Relaxed structures: amorphous As18Te67.2Se14.8

A learned potential made each cell by melting and quenching, and set its density. DFT then relaxed only the atoms.

A cell of the glass (As14Se12Te53), relaxed in r2SCAN-D3:
79
Lattice="13.9039 0 0 0 13.9039 0 0 0 13.9039" pbc="T T T"
Te 4.545 10.911 0.093
Te 10.099 8.487 0.266
Se 8.345 4.814 0.459
Te 7.342 9.05 0.585
Te 12.883 3.444 0.717
As 10.465 5.832 0.686
Te 13.4 8.875 1.224
Te 8.244 11.628 1.513
Te 1.287 1.929 1.577
Se 1.903 12.298 1.868
Te 2.233 8.284 2.05
Se 11.129 2.138 2.151
Te 3.825 0.26 2.307
Te 6.458 2.238 2.357
Te 6.239 6.117 2.544
Te 2.533 4.096 2.783
As 10.189 5.765 3.199
Te 12.379 11.808 3.241
As 10.319 8.233 3.411
Te 7.958 0.189 3.507
Te 12.759 5.564 3.719
As 12.778 8.246 3.697
Te 4.63 7.718 4.048
As 0.967 12.219 4.043
As 12.398 1.887 4.191
Te 5.029 11.538 4.446
Te 6.728 4.034 4.469
Te 6.954 9.657 4.587
Se 1.591 10.043 4.835
As 11.382 13.595 4.881
Te 3.911 0.607 5.065
Se 8.927 11.497 5.101
Te 2.509 3.076 5.303
Se 10.697 2.954 5.545
Te 2.026 6.717 6.004
Te 9.856 8.494 6.045
Te 7.393 1.51 6.117
As 13.055 13.442 6.74
Te 4.564 11.514 7.325
Te 1.454 10.725 7.38
Te 7.207 5.776 7.481
Te 10.064 6.218 7.533
Te 13.534 6.304 7.516
Te 8.25 12.262 7.471
Te 12.474 11.033 7.567
As 11.318 2.932 7.845
Te 3.714 5.606 7.876
Te 13.831 3.637 8.127
Te 5.683 9.21 8.116
Te 7.23 3.189 8.448
Se 11.739 0.65 8.459
Se 3.676 1.174 8.465
Se 8.168 10.023 8.654
As 1.628 0.406 9.367
Te 13.565 8.436 9.962
Te 3.395 7.308 10.064
Te 2.032 11.84 10.329
Te 5.449 12.986 10.26
Te 9.194 0.826 10.62
As 13.276 12.12 10.745
Te 4.324 2.876 10.764
As 1.809 5.393 10.972
Te 10.369 4.585 11.156
Te 9.989 8.124 11.224
Te 9.829 12.022 11.214
Te 7.407 7.222 11.267
Se 13.572 6.418 11.5
Te 1.756 1.49 11.798
As 7.898 4.675 11.95
Se 13.12 10.076 12.008
Te 6.423 11.006 11.989
As 5.14 0.796 12.229
Te 11.469 2.179 12.272
Te 7.676 1.311 12.885
Te 13.573 13.643 12.914
Te 4.673 4.224 13.287
Se 2.361 5.334 13.34
Te 3.537 8.273 13.559
Te 10.498 12.203 13.882

A cell of the glass (As14Se12Te54), relaxed in r2SCAN-D3:
80
Lattice="13.9669 0 0 0 13.9669 0 0 0 13.9669" pbc="T T T"
As 10.328 8.43 0.494
Te 8.112 9.867 0.473
Te 2.623 10.419 0.521
Se 4.714 12.089 0.836
Te 9.846 4.558 0.904
Te 0.035 13.787 0.975
Te 12.615 2.354 1.885
Te 5.87 3.114 2.043
Te 11.895 9.91 2.007
Te 5.164 7.771 2.054
Se 9.825 6.866 2.246
Te 13.1 6.173 2.548
Te 1.321 2.521 2.583
Te 9.955 13.318 2.582
Te 1.713 5.245 2.847
Te 3.915 13.208 2.943
Te 6.321 5.508 3.357
As 7.913 12.017 3.589
Te 11.676 4.291 3.977
Te 6.372 0.169 4.104
Se 13.704 11.53 4.194
Te 5.255 9.35 4.341
Te 2.658 10.365 4.35
Te 10.542 9.441 4.421
Te 8.952 1.922 4.468
Te 4.181 3.412 4.53
As 1.235 8.169 4.96
As 0.748 13.55 5.336
Te 12.26 0.526 5.504
Te 7.548 7.575 5.907
Se 2.953 1.597 6.05
As 12.373 10.633 6.021
Te 8.82 12.052 6.07
Te 7.354 3.45 6.222
Se 2.84 7.069 6.315
Te 1.11 5.043 6.595
Te 10.056 6.561 6.555
Te 12.822 2.929 6.78
Se 13.788 8.87 6.821
Se 6.538 11.376 6.984
As 2.982 3.456 7.573
Te 0.579 12.783 7.808
As 7.411 9.337 7.939
Te 9.111 4.431 8.095
Te 3.135 11.673 8.1
Te 9.924 0.854 8.525
Te 5.61 1.135 8.553
Te 5.013 8.869 8.905
As 13.211 1.985 9.237
Te 5.34 6.086 9.155
Te 11.42 8.968 9.15
Te 1.862 2.28 9.637
As 10.882 12.61 9.566
Te 1.81 7.346 9.948
Se 12.361 4.13 9.972
Te 4.395 13.085 10.149
Te 7.809 1.267 10.263
Te 13.788 10.236 10.312
Se 8.576 7.617 10.59
As 3.298 5.375 10.732
Te 8.683 11.705 10.695
As 10.012 9.417 11.307
Te 6.889 4.678 11.449
Se 12.078 13.526 11.501
As 13.851 6.949 11.684
Te 2.816 10.619 11.779
As 12.601 3.629 12.326
Se 10.828 5.276 12.645
As 7.538 6.919 12.649
Te 5.275 8.403 12.603
Te 1.369 0.639 12.697
Te 10.378 1.119 12.683
Se 0.655 4.965 12.801
Te 12.913 10.798 12.843
Te 5.696 0.657 13.009
Te 3.676 6.314 13.253
Te 7.623 2.91 13.646
Te 9.135 12.514 13.839
Te 3.481 2.077 13.913
Te 0.184 8.406 13.901

A cell of the glass (As14Se11Te52), relaxed in r2SCAN-D3:
77
Lattice="13.7848 0 0 0 13.7848 0 0 0 13.7848" pbc="T T T"
Te 3.74 8.366 0.21
Se 8.186 12.416 0.175
Te 7.144 5.952 0.319
Te 4.302 3.276 0.453
Te 9.568 9.33 0.759
Te 6.238 8.973 1.371
Te 10.777 6.834 1.475
Te 2.922 11.153 1.723
Te 0.945 3.776 1.767
Te 11.978 3.78 1.779
Te 8.86 2.326 2.109
Te 6.333 1.142 2.519
Se 3.241 13.689 2.511
Te 0.234 10.975 2.582
Te 0.696 7.986 2.661
Te 0.195 0.245 2.832
Te 6.865 5.629 3.019
Te 11.255 13.178 3.046
Te 4.038 5.825 3.466
Te 5.491 10.664 4.05
As 12.473 7.369 4.212
Se 11.244 9.513 4.197
Te 8.108 11.514 4.377
Te 1.508 4.008 4.531
As 3.208 0.35 4.91
Te 12.461 3.369 5.004
Te 6.825 0.896 5.183
As 9.085 9.197 5.301
Se 0.899 13.762 5.376
As 4.324 6.942 5.813
Te 11.2 13.036 5.808
Te 2.346 8.725 6.024
Te 6.445 3.591 6.068
Te 9.397 3.643 6.074
Te 4.021 11.977 6.181
Te 12.866 10.774 6.442
Se 3.597 3.021 6.517
Te 9.902 6.259 6.557
Te 13.762 7.512 6.674
Te 3.112 5.269 7.547
Te 13.277 2.687 7.761
Te 9.909 9.557 7.796
Se 6.213 10.228 7.812
Te 0.884 11.764 8.369
Te 11.239 0.989 8.515
As 7.626 8.339 8.514
Te 7.699 0.53 8.618
Te 4.944 0.305 9.02
Te 5.987 5.01 9.124
Te 9.977 6.345 9.403
Te 3.552 8.01 9.551
Te 8.441 4.139 9.962
As 8.484 12.231 10.019
As 6.298 11.01 10.134
Se 0.244 5.757 10.161
As 0.961 8.094 10.207
Te 12.733 11.965 10.355
Se 3.026 3.202 10.501
Se 7.499 9.003 10.843
As 10.96 2.201 10.911
As 5.069 1.986 11.056
Te 11.716 9.175 11.141
Te 2.931 12.18 11.123
Te 13.576 2.414 11.3
Te 4.963 6.502 11.561
As 8.156 13.782 11.953
Se 10.573 0.312 12.34
As 3.058 4.665 12.378
As 0.701 11.961 12.413
Te 11.17 6.429 12.531
As 0.074 5.752 12.572
Se 1.035 8 12.676
Te 3.89 0.578 12.944
Te 0.031 0.554 13.406
Te 8.391 3.39 13.493
Te 5.921 11.264 13.513
Te 11.966 10.367 13.692

A cell of the glass (As14Se12Te53), relaxed in r2SCAN-D3:
79
Lattice="13.9039 0 0 0 13.9039 0 0 0 13.9039" pbc="T T T"
Se 9.356 5.451 0.039
As 13.129 5.064 0.483
As 10.435 2.131 0.635
Te 0.257 11.437 0.628
Te 4.964 0.417 0.867
Te 2.558 8.08 1.476
Te 2.137 0.933 1.703
Te 8.037 3.201 1.656
Te 6.739 7.13 1.823
Te 11.724 10.679 1.832
Te 7.733 9.685 2.072
Te 12.077 6.716 2.203
Te 9.403 13.019 2.412
Se 4.399 4.302 2.454
Te 2.09 10.654 2.478
Te 12.226 2.469 2.567
Te 5.573 11.153 2.98
As 2.57 3.111 3.304
Te 7.693 1.197 3.559
As 3.462 6.769 3.651
Te 11.22 4.605 3.922
Te 7.683 5.971 4.197
Te 1.206 5.565 4.304
As 12.887 12.647 4.76
Te 3.739 1.416 4.995
As 6.084 3.781 4.972
Te 10.3 12.416 5.136
Se 6.247 12.119 5.244
Te 0.346 8.148 5.277
Te 10.772 8.341 5.327
Te 3.057 8.823 5.584
Te 13.269 1.213 5.672
Te 8.413 9.782 5.843
Te 9.517 2.029 5.87
Te 6.488 7.722 6.113
Te 4.404 5.059 6.589
Te 13.642 11.182 6.826
Se 7.511 3.356 6.851
Se 10.52 6.48 7.031
As 4.495 11.934 7.185
Te 2.686 2.434 7.338
Te 0.97 0.219 7.806
Te 0.464 5.977 7.778
Se 5.725 13.841 7.847
Te 11.243 3.256 8.152
Te 11.087 11.622 8.213
Te 5.66 9.865 8.486
Te 3.15 8.558 8.674
As 10.737 7.826 9.004
Te 7.931 11.89 9.215
Te 13.385 8.126 9.259
Te 4.912 5.528 9.422
Se 9.294 4.316 9.474
Te 2.722 12.32 9.667
Te 0.7 4.186 9.992
Te 9.817 0.138 10.143
As 5.881 3.166 10.138
As 4.801 13.718 10.346
Te 12.136 1.799 10.469
Se 3.8 1.977 10.61
As 10.812 5.837 10.56
Te 12.351 10.895 10.631
Se 8.507 9.97 10.928
As 1.388 6.21 11.545
Te 3.129 8.797 11.78
Se 9.129 6.867 11.943
Te 8.256 1.415 12.101
As 10.16 11.123 12.178
Se 6.4 3.9 12.36
Te 5.076 6.176 12.416
Te 5.167 10.554 12.492
Se 13.351 6.885 12.778
Te 3.519 12.776 12.83
Te 1.062 1.628 13.109
As 11.128 4.076 13.14
Te 12.521 0.433 13.33
Te 2.736 5.107 13.517
Te 10.638 9.016 13.76
Te 7.586 13.2 13.755

A cell of the glass (As14Se11Te52), relaxed in r2SCAN-D3:
77
Lattice="13.7848 0 0 0 13.7848 0 0 0 13.7848" pbc="T T T"
Te 10.979 1.895 0.224
Te 3.37 11.846 0.159
As 3.554 3.492 0.422
Te 11.568 7.998 0.407
Te 10.04 12.231 0.438
Se 2.246 5.425 0.57
Te 8.355 10.045 0.649
Te 7.412 2.878 0.817
Te 6.264 7.173 1.235
Te 13.576 4.49 1.429
Te 6.052 0.766 2.003
Te 2.613 1.505 2.082
As 12.931 10.918 2.089
As 0.15 0.356 2.322
Te 13.436 8.336 2.388
Te 11.139 3.382 2.705
Te 9.594 5.688 2.807
Se 1.122 12.019 2.997
Se 3.474 9.452 3.116
Te 7.363 10.93 3.099
As 4.515 7.264 3.247
Te 7.235 4.321 3.632
Se 10.736 13.338 3.736
As 8.093 8.572 4.032
As 11.389 11.032 4.052
Se 4.222 12.804 4.32
Te 12.759 0.89 4.736
Te 0.144 5.439 4.658
As 4.904 10.512 4.742
Te 8.462 2.129 4.782
Te 3.872 3.321 4.78
Se 6.086 7.684 5.054
As 13.199 11.687 5.624
Te 1.343 3.178 5.86
Te 0.257 9.105 6.24
As 9.137 9.281 6.224
Te 12.273 6.892 6.318
Te 7.918 12.847 6.531
Te 9.674 3.67 6.732
Te 5.167 4.629 6.936
Te 4.754 13.43 6.907
Te 1.894 13.686 6.873
Te 3.453 10.364 7.058
Se 7.36 10.46 7.31
Se 3.799 7.844 7.428
Te 8.586 7.049 7.499
Te 11.845 12.053 7.84
Te 10.465 1.792 8.69
Te 7.922 0.476 8.951
Te 13.376 2.771 8.975
Te 13.733 10.309 8.975
Te 4.644 3.051 9.091
Te 1.263 0.656 9.425
Te 1.119 5.31 9.428
Te 10.508 7.575 9.374
Te 2.394 7.964 9.62
Te 5.137 13.064 9.935
Te 3.718 10.699 10.339
Se 6.94 8.413 10.37
Se 9.895 10.909 10.367
As 3.301 4.618 10.772
Te 7.185 4.564 11.02
Te 11.48 0.256 11.305
As 9.113 8.823 11.309
Te 11.442 4.806 11.465
As 9.223 12.775 11.774
Te 7.503 1.949 11.86
Te 13.343 11.341 11.867
Se 2.861 2.619 12.022
Te 13.203 7.265 12.04
As 5.715 9.799 11.955
Te 1.391 9.311 12.702
Te 9.105 5.465 12.825
As 12.975 3.204 12.975
Te 1.2 13.37 13.027
Te 4.346 7.823 13.085
Te 5.429 13.543 13.145

A cell of the glass (As14Se12Te53), relaxed in r2SCAN-D3:
79
Lattice="13.9039 0 0 0 13.9039 0 0 0 13.9039" pbc="T T T"
Te 5.499 4.545 0.03
As 10.846 9.235 0.17
Te 6.123 11.441 0.424
Te 8.267 1.005 0.572
Te 2.255 6.797 0.601
Te 1.682 1.213 0.947
Te 12.041 1.288 1.383
Te 12.121 11.163 1.406
Te 2.598 10.79 1.541
As 5.89 0.725 1.581
Te 10.677 4.357 2.078
Te 5.325 3.222 2.456
As 3.996 6.488 2.565
Te 0.193 9.608 2.56
Se 8.61 9.632 2.59
Se 5.318 8.522 2.667
Te 2.746 13.213 2.756
Te 9.56 0.057 2.854
As 7.526 7.498 2.877
Te 1.694 2.99 2.981
Te 11.618 7.277 3.154
Te 12.683 2.827 3.619
Te 8.469 3.759 3.782
Te 6.913 13.351 3.798
Te 2.012 7.176 4.199
As 10.086 9.044 4.42
Te 11.838 11.91 5.25
Te 13.203 5.504 5.3
Te 0.231 13.457 5.4
Te 8.084 7.572 5.487
Te 4.207 12.257 5.717
Te 3.021 9.12 5.807
Te 5.342 5.897 5.861
Te 6.474 2.017 6.042
Te 9.937 3.043 6.058
Te 8.592 12.421 6.183
Te 3.831 1.025 6.259
Se 1.502 4.188 6.287
Se 11.067 5.165 6.901
Se 12.841 8.614 6.878
Se 13.219 1.132 7.253
Te 6.193 11.619 7.486
As 4.494 7.785 7.556
As 12.093 10.778 7.629
Te 5.607 3.974 7.843
As 1.159 2.532 7.946
Te 9.494 10.083 7.853
Se 2.657 6.592 8.537
Se 1.344 11.336 8.514
Te 8.909 5.82 8.953
Te 12.925 7.915 9.349
As 7.082 0.337 9.417
Te 10.352 13.28 9.388
Te 13.366 3.859 9.462
Te 3.57 10.461 9.55
Te 4.548 0.961 9.809
As 10.187 2.047 9.76
Te 10.161 8.02 9.979
Te 0.693 13.314 10.033
Te 5.972 6.435 10.572
Se 7.949 2.243 10.692
As 3.356 6.857 10.829
Te 6.622 9.132 10.79
Se 7.283 12.495 11.098
Se 2.805 4.562 11.209
Te 11.775 12.245 11.541
Te 13.619 2.253 11.702
Te 2.15 9.647 11.771
Te 10.803 4.796 12.049
As 11.036 2.029 12.095
As 5.07 12.444 12.109
Se 9.788 10.712 12.538
Te 4.916 1.108 12.637
Te 1.502 12.229 12.577
Te 12.972 8.099 12.747
As 2.84 4.379 13.585
Te 6.003 8.766 13.557
Te 13.114 5.524 13.728
Te 8.868 5.655 13.783
